Relaxed surfaces of Sr2Ag2Al (Fdd2)

Miller indices refer to the conventional cell with roughly a = 10.5 Å, b = 16.6 Å, c = 6.0 Å. A slab's termination, or an adsorbate's site, needn't be the most stable one. Unless it was free, the lattice is the bulk crystal's, which may come from another functional.

A (111) slab (12 Ag, 6 Al and 12 Sr atoms), relaxed in PBEsol with the first 12 atoms held:
30
Lattice="6.0871 0 0 1.5165 8.6731 0 0 0 29.6876" pbc="T T F"
Sr 2.282 5.372 11.953
Sr 5.326 7.769 12.717
Ag 2.22 2.078 12.752
Sr 5.321 3.301 13.131
Sr 0.761 0.105 14.876
Ag 6.873 5.733 14.89
Ag 3.829 5.776 14.903
Al 2.32 3.556 14.993
Ag 3.747 1.321 15.274
Al 5.364 7.493 16.247
Sr 5.336 3.774 16.971
Sr 2.293 6.171 17.734
Sr 0.742 0.718 7.743
Ag 5.29 3.588 7.974
Sr 2.259 4.95 8.078
Ag 3.851 7.334 9.786
Ag 6.842 7.377 9.836
Sr 3.808 1.69 9.947
Al 5.345 5.183 10.067
Ag 0.782 2.914 10.259
Al 0.807 0.383 11.201
Ag 5.238 0.409 17.78
Sr 2.29 1.674 18.182
Ag 3.955 4.102 19.95
Ag 6.784 4.165 19.897
Al 5.374 1.867 19.973
Sr 5.376 7.175 20.224
Ag 2.255 8.382 20.332
Al 2.356 5.829 20.986
Sr 2.233 2.349 21.873

A (111) slab (12 Ag, 6 Al and 12 Sr atoms), relaxed in PBEsol with the first 10 atoms held:
30
Lattice="6.0871 0 0 1.5165 8.6731 0 0 0 28.7063" pbc="T T F"
Sr 3.794 1.703 12.717
Ag 3.819 7.332 12.731
Ag 6.862 7.375 12.745
Al 5.353 5.154 12.835
Ag 0.693 2.92 13.116
Al 0.793 0.418 14.089
Sr 2.282 5.372 14.812
Ag 2.22 2.078 15.611
Sr 5.326 7.769 15.575
Sr 5.321 3.301 15.989
Sr 0.684 3.412 7.557
Ag 5.405 0.311 7.759
Ag 2.29 0.364 7.766
Ag 3.656 4.581 8.245
Al 2.335 6.84 8.156
Al 3.852 2.051 9.044
Sr 5.344 6.98 9.727
Sr 0.773 0.736 10.528
Ag 5.284 3.68 10.571
Sr 2.256 4.904 10.995
Sr 0.759 0.102 17.699
Ag 6.883 5.727 17.773
Ag 3.777 5.752 17.781
Al 2.298 3.517 17.914
Ag 3.714 1.306 18.112
Al 5.322 7.447 19.075
Sr 5.356 3.712 19.758
Ag 5.349 0.487 20.42
Sr 2.269 6.247 20.594
Sr 2.363 1.44 21.029

A (100) slab (24 Ag, 12 Al and 24 Sr atoms), relaxed in PBEsol:
60
Lattice="6.0766 0 0 0 16.5277 0 0 0 31.2239" pbc="T T F"
Al 6.044 12.265 8.123
Sr 4.63 0.702 8.503
Sr 1.567 9.153 8.464
Ag 1.533 2.035 8.797
Ag 4.602 10.294 8.852
Sr 6.018 4.983 9.268
Sr 3.003 13.206 9.261
Ag 0.051 14.45 9.495
Ag 2.988 6.253 9.579
Al 4.522 8.234 10.391
Al 1.495 16.504 10.366
Ag 6.036 2.102 11.214
Sr 2.99 3.347 11.213
Ag 3.017 10.335 11.284
Sr 6.061 11.62 11.332
Ag 4.646 6.187 12.054
Sr 1.505 7.457 12.071
Ag 1.611 14.45 12.054
Sr 4.572 15.694 12.054
Al 6.021 4.106 12.963
Al 2.999 12.364 13.023
Sr 1.519 0.8 13.831
Ag 4.587 2.024 13.884
Sr 4.537 9.069 13.879
Ag 1.548 10.314 13.941
Sr 3.051 4.925 14.717
Ag 0.044 6.168 14.676
Ag 3.081 14.446 14.674
Sr 0.013 13.24 14.773
Al 4.493 0 15.612
Al 1.448 8.264 15.612
Ag 3.081 2.082 16.549
Sr 0.013 3.288 16.451
Ag 0.044 10.36 16.548
Sr 3.051 11.603 16.507
Ag 1.548 6.213 17.283
Sr 4.537 7.459 17.344
Ag 4.587 14.504 17.34
Sr 1.519 15.728 17.393
Al 2.999 4.164 18.201
Al 6.021 12.422 18.261
Sr 4.572 0.833 19.17
Ag 1.611 2.078 19.17
Sr 1.505 9.07 19.153
Ag 4.646 10.341 19.17
Sr 6.061 4.908 19.892
Ag 3.017 6.193 19.939
Sr 2.99 13.181 20.011
Ag 6.036 14.426 20.01
Al 4.522 8.293 20.833
Al 1.495 0.024 20.858
Ag 2.988 10.274 21.645
Ag 0.051 2.078 21.729
Sr 3.003 3.322 21.963
Sr 6.018 11.544 21.956
Ag 4.602 6.234 22.372
Ag 1.533 14.493 22.427
Sr 4.63 15.826 22.721
Sr 1.567 7.375 22.76
Al 6.044 4.263 23.101

A (011) slab (16 Ag, 8 Al and 16 Sr atoms), relaxed in PBEsol with the first 20 atoms held:
40
Lattice="8.8047 0 0 0 10.5493 0 0 0 25.3654" pbc="T T F"
Ag 2.996 0.928 10.552
Ag 7.398 1.709 10.552
Sr 4.168 6.158 10.942
Sr 8.57 7.028 10.942
Al 0.548 0 11.156
Al 4.951 2.637 11.156
Sr 1.283 3.521 11.5
Sr 5.685 9.666 11.5
Ag 6.831 4.346 11.962
Ag 2.429 8.84 11.962
Ag 1.947 6.203 13.403
Ag 6.349 6.984 13.403
Sr 3.12 0.884 13.794
Sr 7.522 1.754 13.794
Al 8.305 5.275 14.008
Al 3.902 7.912 14.008
Sr 4.637 4.391 14.352
Sr 0.234 8.796 14.352
Ag 1.381 3.566 14.814
Ag 5.783 9.621 14.814
Ag 4.069 6.11 7.881
Ag 8.471 7.077 7.881
Sr 5.304 0.84 8.126
Sr 0.902 1.797 8.126
Al 1.577 5.315 8.541
Al 5.98 7.872 8.541
Sr 6.781 4.487 8.612
Sr 2.378 8.699 8.612
Ag 3.5 3.543 9.068
Ag 7.902 9.644 9.068
Ag 0.913 0.916 16.28
Ag 5.315 1.721 16.28
Al 2.838 2.639 16.722
Sr 2.13 6.128 16.675
Sr 6.532 7.058 16.675
Al 7.24 10.548 16.722
Sr 7.974 3.295 17.306
Sr 3.571 9.891 17.306
Ag 4.801 4.296 17.437
Ag 0.399 8.891 17.437

A (110) slab (12 Ag, 6 Al and 12 Sr atoms), relaxed in PBEsol with the first 10 atoms held:
30
Lattice="6.0766 0 0 0 9.8037 0 0 0 27.8756" pbc="T T F"
Ag 1.557 3.641 12.146
Sr 1.519 0.262 12.153
Sr 4.557 2.576 12.773
Ag 4.595 9.001 12.78
Sr 3.038 6.115 13.643
Ag 0.038 5.098 14.345
Al 1.45 2.838 14.686
Al 6.007 7.74 14.686
Ag 0.038 0.578 15.027
Sr 3.038 9.364 15.729
Sr 4.474 7.023 7.708
Ag 4.544 0.615 7.847
Sr 1.49 9.473 8.302
Ag 1.474 6.239 8.556
Sr 0.005 3.296 9.054
Ag 3.056 2.253 9.893
Al 3.03 4.873 10.265
Al 4.487 9.8 10.308
Ag 3.114 7.556 10.58
Sr 6.068 6.512 11.298
Sr 4.506 3.119 16.539
Ag 4.578 6.508 16.524
Ag 1.431 2.025 17.22
Sr 1.461 5.451 17.308
Sr 6.067 8.989 18.289
Ag 3.149 7.987 18.718
Al 2.984 0.816 18.991
Al 4.364 5.636 18.963
Ag 3.082 3.382 19.325
Sr 0.03 2.839 20.159

A (331) slab (16 Ag, 8 Al and 16 Sr atoms), relaxed in PBEsol with the first 20 atoms held:
40
Lattice="9.8037 0 0 2.8379 10.1415 0 0 0 24.8503" pbc="T T F"
Sr 3.277 5.004 10.364
Ag 7.544 8.376 10.468
Al 4.902 8.13 10.728
Sr 7.228 2.986 11.037
Ag 10.607 3.017 11.06
Ag 2.26 8.077 11.081
Sr 3.689 1.239 11.153
Al 9.804 9.495 11.394
Ag 6.163 6.025 11.822
Sr 9.541 5.988 11.812
Sr 0.439 0.324 13.028
Ag 4.706 3.696 13.132
Al 2.064 3.45 13.392
Ag 9.226 3.397 13.745
Sr 7.228 8.447 13.701
Ag 10.607 8.478 13.724
Sr 3.689 6.7 13.817
Al 6.966 4.815 14.058
Ag 3.325 1.345 14.486
Sr 6.704 1.308 14.476
Sr 6.303 9.8 7.66
Ag 7.493 2.813 7.958
Sr 10.272 7.508 8.319
Al 4.92 2.663 8.424
Ag 2.272 2.668 8.511
Sr 6.554 5.826 8.459
Ag 3.745 7.804 8.469
Al 9.718 4.006 8.806
Sr 9.585 0.601 9.041
Ag 6.198 0.449 9.149
Sr 10.303 5.809 15.796
Ag 4.676 9.14 15.848
Al 11.827 8.901 15.958
Ag 7.799 3.895 16.29
Ag 9.203 8.849 16.303
Sr 4.387 3.677 16.423
Al 4.122 0.042 16.535
Sr 0.608 1.807 16.568
Ag 3.394 6.81 16.912
Sr 6.629 6.87 17.22

A (101) slab (16 Ag, 8 Al and 16 Sr atoms), relaxed in PBEsol with the first 14 atoms held:
40
Lattice="6.0871 0 0 0 16.5277 0 0 0 24.9954" pbc="T T F"
Sr 0.766 13.204 11.215
Sr 3.809 15.72 11.215
Ag 0.786 6.175 11.27
Ag 3.829 6.22 11.27
Al 2.32 4.132 12.03
Al 5.364 8.264 12.03
Sr 0.761 0.808 12.966
Ag 3.747 2.088 12.976
Ag 0.704 10.307 12.976
Sr 3.805 11.588 12.966
Sr 5.336 4.94 13.848
Sr 2.293 7.456 13.848
Ag 5.356 14.439 13.903
Ag 2.313 14.484 13.903
Sr 3.76 0.69 7.636
Sr 0.717 11.706 7.636
Ag 0.69 2.055 7.939
Ag 3.733 10.34 7.939
Sr 2.27 4.824 8.614
Sr 5.314 7.572 8.614
Ag 2.308 14.428 8.658
Ag 5.352 14.496 8.658
Al 3.845 12.463 9.438
Al 0.801 16.46 9.438
Ag 2.29 2.02 10.351
Sr 5.325 3.312 10.401
Sr 2.282 9.084 10.401
Ag 5.334 10.376 10.351
Al 0.776 12.416 14.661
Al 3.82 16.507 14.661
Ag 5.27 2.04 15.481
Ag 2.226 10.356 15.481
Sr 2.332 3.307 15.801
Sr 5.376 9.089 15.801
Sr 3.769 13.04 16.394
Sr 0.726 15.884 16.394
Ag 0.838 6.195 16.561
Ag 3.882 6.201 16.561
Al 5.41 4.143 16.962
Al 2.367 8.252 16.962

A (311) slab (16 Ag, 8 Al and 16 Sr atoms), relaxed in PBEsol with the first 16 atoms held:
40
Lattice="8.8047 0 0 -3.1453 10.0504 0 0 0 26.7167" pbc="T T F"
Ag 5.783 1.357 11.526
Sr 5.425 6.751 11.701
Al 7.256 3.585 11.809
Sr 0.234 0.531 11.986
Sr 1.023 6.295 12.441
Al 0.757 9.824 12.557
Sr 3.588 3.415 12.742
Ag 3.204 8.823 13.03
Ag 0.332 3.375 13.686
Ag -1.198 8.413 13.695
Ag 3.686 6.212 14.519
Sr 6.474 1.556 14.694
Al 5.159 8.44 14.802
Sr 6.942 5.385 14.979
Sr 2.071 1.099 15.434
Al 1.805 4.629 15.55
Ag -0.419 8.87 7.929
Ag 1.43 3.876 7.961
Sr 7.685 1.896 8.628
Ag 4.807 6.444 8.679
Sr -0.811 5.853 8.871
Al 6.031 8.761 9.023
Sr 3.139 1.555 9.345
Sr 2.514 8.54 9.596
Al 2.911 5.028 9.775
Ag 5.372 3.926 10.007
Ag 0.877 3.563 10.735
Ag -0.705 8.587 10.748
Sr 1.487 8.245 15.715
Ag 4.239 3.658 15.998
Ag -1.837 8.217 16.66
Ag -0.086 3.264 16.793
Ag 4.844 1.029 17.52
Al 6.24 3.279 17.658
Sr 4.372 6.382 17.719
Sr 8.019 0.279 18.183
Al -0.354 9.524 18.307
Sr -0.123 6.017 18.511
Sr 2.679 2.856 18.728
Ag 2.052 8.527 18.758
